Relaxed surfaces of SeSb4Te2As2 (P-3m1)

Miller indices refer to the conventional cell with roughly a = 4.1 Å, c = 17.4 Å. A slab's termination, or an adsorbate's site, needn't be the most stable one. Unless it was free, the lattice is the bulk crystal's, which may come from another functional.

A (01-18) slab (12 As, 24 Sb, 6 Se and 12 Te atoms), relaxed in r2SCAN+rVV10 with the first 20 atoms held:
54
Lattice="4.1164 0 0 0 33.5488 0 0 0 27.2651" pbc="T T F"
Sb 0 1.062 11.738
Sb 2.058 8.03 11.772
As 0 20.263 12.333
Sb 2.058 27.139 12.516
Te 2.058 32.669 12.615
Se 0 6.061 12.694
Te 2.058 13.001 12.772
Sb 2.058 18.532 12.871
As 0 25.407 13.055
Sb 2.058 4.092 13.615
Sb 0 11.06 13.65
As 2.058 23.293 14.211
Sb 0 30.169 14.394
Te 0 2.151 14.493
Se 2.058 9.091 14.571
Te 0 16.032 14.65
Sb 0 21.562 14.749
As 2.058 28.438 14.932
Sb 0 7.122 15.493
Sb 2.058 14.091 15.527
Te 0 3.73 7.173
Sb 2.058 1.707 8.158
Sb 2.058 21.267 8.929
Te 2.058 6.972 8.96
As 0 14.197 9.014
Se 0 33.514 9.148
Sb 0 5.013 9.694
Sb 2.058 12.564 9.661
As 0 19.725 9.672
Sb 2.058 31.228 10.077
As 2.058 17.32 10.485
Se 2.058 2.9 10.609
Sb 0 24.31 10.6
Te 0 29.328 10.689
Te 0 9.955 10.891
Sb 0 15.684 11.213
As 2.058 22.663 11.24
As 0 26.038 16.025
Sb 2.058 33.016 16.052
Te 2.058 5.197 16.374
Te 2.058 19.373 16.576
Se 0 12.252 16.656
Sb 2.058 24.391 16.665
As 0 31.381 16.78
Sb 0 17.473 17.188
Sb 0 2.588 17.604
Sb 2.058 10.139 17.571
As 2.058 28.975 17.593
Se 2.058 15.187 18.117
As 2.058 0.955 18.251
Te 0 8.18 18.305
Sb 0 27.434 18.336
Sb 0 13.445 19.107
Te 2.058 11.422 20.092

A (0 1 -1 12) slab (16 As, 32 Sb, 8 Se and 16 Te atoms), relaxed in r2SCAN+rVV10 with the first 44 atoms held:
72
Lattice="4.1164 0 0 0 46.2838 0 0 0 29.8108" pbc="T T F"
Sb 2.058 33.949 11.398
Te 0 42.717 11.959
Sb 0 1.502 12.139
As 0 32.328 12.21
Se 0 6.59 12.271
As 0 27.135 12.333
Sb 0 11.678 12.403
Te 0 16.746 12.584
Sb 0 37.244 12.759
Sb 2.058 25.514 13.145
Te 2.058 46.012 13.32
Sb 2.058 4.797 13.5
Se 2.058 9.885 13.632
As 2.058 35.623 13.571
As 2.058 30.43 13.694
Sb 2.058 14.973 13.764
Te 2.058 20.041 13.944
Sb 2.058 40.539 14.12
Sb 0 28.809 14.505
Te 0 3.023 14.681
Sb 0 8.091 14.861
As 0 38.918 14.932
Se 0 13.18 14.993
Sb 0 18.268 15.125
As 0 33.725 15.054
Te 0 23.336 15.305
Sb 0 43.834 15.481
Sb 2.058 32.104 15.866
Te 2.058 6.318 16.042
Sb 2.058 11.386 16.222
As 2.058 42.213 16.293
Se 2.058 16.474 16.354
As 2.058 37.02 16.415
Sb 2.058 21.563 16.486
Te 2.058 26.631 16.666
Sb 2.058 0.845 16.841
Sb 0 35.399 17.227
Te 0 9.613 17.402
Sb 0 14.681 17.583
Se 0 19.769 17.715
As 0 45.508 17.653
Sb 0 24.857 17.847
As 0 40.315 17.776
Sb 0 4.14 18.202
Te 0 3.504 7.173
Te 2.058 6.948 8.426
Sb 2.058 1.687 8.49
Sb 0 5.136 9.492
Se 0 0.048 9.656
Te 0 10.16 9.883
Sb 0 30.709 10.086
Se 2.058 3.213 10.685
Sb 2.058 44.382 10.925
Sb 2.058 8.365 11.032
Te 2.058 13.456 11.236
As 2.058 29.364 11.151
Sb 2.058 38.677 18.592
Te 2.058 12.9 18.748
Sb 2.058 17.884 19.034
Se 2.058 22.977 18.991
As 2.058 2.604 19.154
As 2.058 43.407 19.174
Sb 2.058 7.373 19.287
Sb 0 21.241 20.031
Sb 0 41.824 20.015
As 0 5.889 20.17
Te 0 16.121 20.161
As 0 0.202 20.449
Te 2.058 19.509 21.388
Sb 2.058 44.97 21.375
As 2.058 3.402 21.613
Sb 0 1.941 22.531

A (01-17) slab (10 As, 20 Sb, 5 Se and 10 Te atoms), relaxed in r2SCAN+rVV10 with the first 19 atoms held:
45
Lattice="4.1164 0 0 -2.0582 30.576 0 0 0 25.6307" pbc="T T F"
Se 2.058 2.909 10.755
Te 0 9.832 11.26
As 2.058 17.107 11.267
Sb 0 0.888 11.554
Sb 0 15.346 11.698
Sb 0 23.958 11.873
Sb 2.058 7.841 12.016
As 2.058 22.197 12.303
Te 0 29.472 12.311
Se 0 5.819 12.815
Te 2.058 12.742 13.32
As 0 20.016 13.327
Sb 2.058 3.797 13.614
Sb 2.058 18.255 13.758
Sb 2.058 26.868 13.933
Sb 0 10.75 14.076
Te 0 1.806 14.371
As 0 25.107 14.363
Se 2.058 8.728 14.875
Te 0 3.88 7.255
Sb -0.004 18.287 7.954
Sb 2.058 1.859 8.185
As 2.053 16.713 8.634
Se 2.059 30.533 8.868
Te 2.059 6.977 9.211
As 0.001 14.155 9.344
Sb -0.001 28.265 9.614
Sb 2.057 21.245 9.785
Sb 0.001 4.997 9.887
Sb 2.059 12.533 9.894
Te 2.058 26.354 10.159
As -0.002 19.565 10.33
As 2.06 22.649 15.3
Te 0 15.86 15.471
Sb -0.001 6.641 15.744
Sb -0.001 29.681 15.737
Sb 0.001 20.969 15.846
Sb 2.059 13.948 16.017
As 2.057 28.059 16.287
Te 2.058 4.66 16.419
Se -0.001 11.68 16.763
As 0.005 25.501 16.997
Sb 2.058 9.779 17.446
Sb 2.062 23.926 17.677
Te 0 7.757 18.375

A (01-17) slab (10 As, 20 Sb, 5 Se and 10 Te atoms), relaxed in r2SCAN+rVV10 with the first 19 atoms held:
45
Lattice="4.1164 0 0 -2.0582 30.576 0 0 0 25.6307" pbc="T T F"
Se 2.058 2.909 10.755
Te 0 9.832 11.26
As 2.058 17.107 11.267
Sb 0 0.888 11.554
Sb 0 15.346 11.698
Sb 0 23.958 11.873
Sb 2.058 7.841 12.016
As 2.058 22.197 12.303
Te 0 29.472 12.311
Se 0 5.819 12.815
Te 2.058 12.742 13.32
As 0 20.016 13.327
Sb 2.058 3.797 13.614
Sb 2.058 18.255 13.758
Sb 2.058 26.868 13.933
Sb 0 10.75 14.076
Te 0 1.806 14.371
As 0 25.107 14.363
Se 2.058 8.728 14.875
Te 0 3.862 7.256
Sb -0.001 18.261 7.954
Sb 2.054 1.848 8.169
As 2.057 16.676 8.612
Se 2.059 30.523 8.891
Te 2.058 6.975 9.206
As 0 14.093 9.376
Sb 0 28.242 9.615
Sb 2.058 21.219 9.791
Sb 0 4.994 9.884
Sb 2.058 12.476 9.962
Te 2.059 26.338 10.187
As -0.001 19.539 10.342
As 2.059 22.675 15.289
Te -0.001 15.875 15.444
Sb 0 6.643 15.747
Sb 0 29.738 15.669
Sb 0.001 20.994 15.84
Sb 2.058 13.971 16.016
As 2.058 28.12 16.254
Te 2.058 4.663 16.425
Se -0.001 11.69 16.739
As 0.002 25.537 17.019
Sb 2.062 9.79 17.461
Sb 2.06 23.952 17.676
Te 0 7.776 18.375

A (0 1 -1 12) slab (16 As, 32 Sb, 8 Se and 16 Te atoms), relaxed in r2SCAN+rVV10 with the first 38 atoms held:
72
Lattice="4.1164 0 0 0 46.2838 0 0 0 28.6251" pbc="T T F"
Sb 2.058 33.949 11.398
Sb 0 22.219 11.784
Te 0 42.717 11.959
Sb 0 1.502 12.139
As 0 32.328 12.21
Se 0 6.59 12.271
As 0 27.135 12.333
Sb 0 11.678 12.403
Te 0 16.746 12.584
Sb 0 37.244 12.759
Sb 2.058 25.514 13.145
Te 2.058 46.012 13.32
Sb 2.058 4.797 13.5
Se 2.058 9.885 13.632
As 2.058 35.623 13.571
As 2.058 30.43 13.694
Sb 2.058 14.973 13.764
Te 2.058 20.041 13.944
Sb 2.058 40.539 14.12
Sb 0 28.809 14.505
Te 0 3.023 14.681
Sb 0 8.091 14.861
As 0 38.918 14.932
Se 0 13.18 14.993
Sb 0 18.268 15.125
As 0 33.725 15.054
Te 0 23.336 15.305
Sb 0 43.834 15.481
Sb 2.058 32.104 15.866
Te 2.058 6.318 16.042
Sb 2.058 11.386 16.222
As 2.058 42.213 16.293
Se 2.058 16.474 16.354
As 2.058 37.02 16.415
Sb 2.058 21.563 16.486
Te 2.058 26.631 16.666
Sb 2.058 0.845 16.841
Sb 0 35.399 17.227
Te 0 3.473 7.176
Sb 2.058 1.637 8.455
Te 2.058 6.898 8.45
Sb 2.058 27.6 8.83
Sb 0 5.085 9.51
Se 0 0.046 9.676
As 0 20.44 9.845
As 0 26.205 9.829
Te 0 10.149 9.871
Sb 0 30.86 9.975
Se 2.058 3.156 10.708
Sb 2.058 18.982 10.842
As 2.058 29.345 10.888
Sb 2.058 44.389 10.939
Sb 2.058 8.371 11.029
As 2.058 23.844 10.978
Te 2.058 13.444 11.224
Te 0 9.62 17.401
Sb 0 14.693 17.596
As 0 45.504 17.647
Sb 0 24.959 17.686
As 0 40.003 17.737
Sb 0 4.083 17.783
Se 0 19.909 17.917
Sb 2.058 38.488 18.65
As 2.058 2.625 18.78
Te 2.058 12.915 18.754
As 2.058 43.143 18.796
Se 2.058 23.018 18.95
Sb 2.058 17.979 19.115
Sb 0 41.748 19.795
Te 0 16.166 20.175
Sb 0 21.427 20.17
Te 2.058 19.592 21.449

A (0 1 -1 12) slab (16 As, 32 Sb, 8 Se and 16 Te atoms), relaxed in r2SCAN+rVV10 with the first 38 atoms held:
72
Lattice="4.1164 0 0 0 46.2838 0 0 0 28.6251" pbc="T T F"
Sb 2.058 33.949 11.398
Sb 0 22.219 11.784
Te 0 42.717 11.959
Sb 0 1.502 12.139
As 0 32.328 12.21
Se 0 6.59 12.271
As 0 27.135 12.333
Sb 0 11.678 12.403
Te 0 16.746 12.584
Sb 0 37.244 12.759
Sb 2.058 25.514 13.145
Te 2.058 46.012 13.32
Sb 2.058 4.797 13.5
Se 2.058 9.885 13.632
As 2.058 35.623 13.571
As 2.058 30.43 13.694
Sb 2.058 14.973 13.764
Te 2.058 20.041 13.944
Sb 2.058 40.539 14.12
Sb 0 28.809 14.505
Te 0 3.023 14.681
Sb 0 8.091 14.861
As 0 38.918 14.932
Se 0 13.18 14.993
Sb 0 18.268 15.125
As 0 33.725 15.054
Te 0 23.336 15.305
Sb 0 43.834 15.481
Sb 2.058 32.104 15.866
Te 2.058 6.318 16.042
Sb 2.058 11.386 16.222
As 2.058 42.213 16.293
Se 2.058 16.474 16.354
As 2.058 37.02 16.415
Sb 2.058 21.563 16.486
Te 2.058 26.631 16.666
Sb 2.058 0.845 16.841
Sb 0 35.399 17.227
Te 0 3.484 7.177
Te 2.058 6.917 8.444
Sb 2.058 1.647 8.463
Sb 2.058 27.611 8.816
Sb 0 5.103 9.502
Se 0 0.042 9.657
As 0 20.478 9.802
As 0 26.209 9.803
Te 0 10.155 9.872
Sb 0 30.865 9.972
Se 2.058 3.166 10.697
Sb 2.058 19.011 10.754
As 2.058 29.348 10.883
Sb 2.058 44.388 10.94
Sb 2.058 8.375 11.031
As 2.058 23.847 10.986
Te 2.058 13.451 11.226
Te 0 9.613 17.399
Sb 0 14.69 17.594
As 0 45.501 17.639
Sb 0 24.96 17.685
As 0 40 17.742
Sb 0 4.053 17.871
Se 0 19.899 17.928
Sb 2.058 38.483 18.653
As 2.058 2.586 18.823
Te 2.058 12.909 18.753
As 2.058 43.139 18.822
Se 2.058 23.022 18.968
Sb 2.058 17.961 19.123
Sb 0 41.737 19.809
Te 0 16.147 20.181
Sb 0 21.418 20.162
Te 2.058 19.58 21.449
